Relaxed structures: Fm-3m Au(110) on P21212 As2SO6(001)

9 cells of Au(110) on 2 of As2SO6(001), with [3-3-2] along [100]; the film is strained by +3.3% and −4.8% in the plane and +1.5% along its normal. The learned potential PET-MAD placed the film on the substrate, for up to three pairs of terminations. DFT then relaxed up to 6 Å on each side of the interface, with the rest of the substrate held and the rest of the film rigid, and the same atoms of each slab alone.

The strained slab of Fm-3m Au(110) alone (Au72), relaxed in r2SCAN+rVV10:
72
Lattice="-9.2276 0 0 -4.6138 -11.4766 0 0 0 24" pbc="T T F"
Au -11.507 -11.454 6.945
Au -8.944 -10.179 6.946
Au -6.381 -8.901 6.946
Au -3.819 -7.625 6.947
Au -10.483 -6.351 6.947
Au -7.918 -5.08 6.947
Au -5.355 -3.804 6.946
Au -2.792 -2.527 6.945
Au -9.456 -1.252 6.945
Au -4.332 -10.181 8.248
Au -10.998 -8.907 8.249
Au -8.435 -7.632 8.249
Au -9.971 -3.805 8.249
Au -7.408 -2.531 8.249
Au -4.845 -1.256 8.25
Au -6.895 -11.457 8.25
Au -5.871 -6.356 8.256
Au -3.307 -5.08 8.253
Au -11.516 -11.466 9.822
Au -8.953 -10.191 9.823
Au -6.39 -8.917 9.823
Au -3.826 -7.642 9.825
Au -10.491 -6.365 9.824
Au -7.928 -5.089 9.824
Au -5.365 -3.813 9.824
Au -2.801 -2.539 9.823
Au -9.465 -1.264 9.823
Au -6.905 -11.47 11.253
Au -4.341 -10.195 11.252
Au -11.005 -8.92 11.253
Au -8.442 -7.644 11.253
Au -5.88 -6.369 11.253
Au -3.316 -5.093 11.253
Au -9.981 -3.818 11.253
Au -7.417 -2.542 11.253
Au -4.854 -1.268 11.252
Au -11.519 -11.47 12.753
Au -8.956 -10.195 12.753
Au -6.393 -8.92 12.753
Au -3.83 -7.645 12.753
Au -10.494 -6.37 12.753
Au -7.931 -5.095 12.753
Au -5.368 -3.819 12.753
Au -2.804 -2.544 12.753
Au -9.469 -1.269 12.753
Au -6.904 -11.467 14.2
Au -4.34 -10.192 14.2
Au -11.005 -8.917 14.2
Au -8.442 -7.642 14.2
Au -5.878 -6.367 14.2
Au -3.315 -5.091 14.2
Au -9.979 -3.816 14.2
Au -7.416 -2.541 14.2
Au -4.853 -1.266 14.2
Au -11.521 -11.473 15.781
Au -8.957 -10.198 15.781
Au -6.394 -8.923 15.781
Au -3.831 -7.647 15.781
Au -10.495 -6.372 15.781
Au -7.932 -5.097 15.781
Au -5.369 -3.822 15.781
Au -2.805 -2.547 15.781
Au -9.47 -1.272 15.781
Au -6.906 -11.473 17.097
Au -4.343 -10.198 17.097
Au -11.007 -8.923 17.097
Au -8.444 -7.648 17.097
Au -5.88 -6.373 17.097
Au -3.317 -5.098 17.097
Au -9.982 -3.822 17.097
Au -7.418 -2.547 17.097
Au -4.855 -1.272 17.097
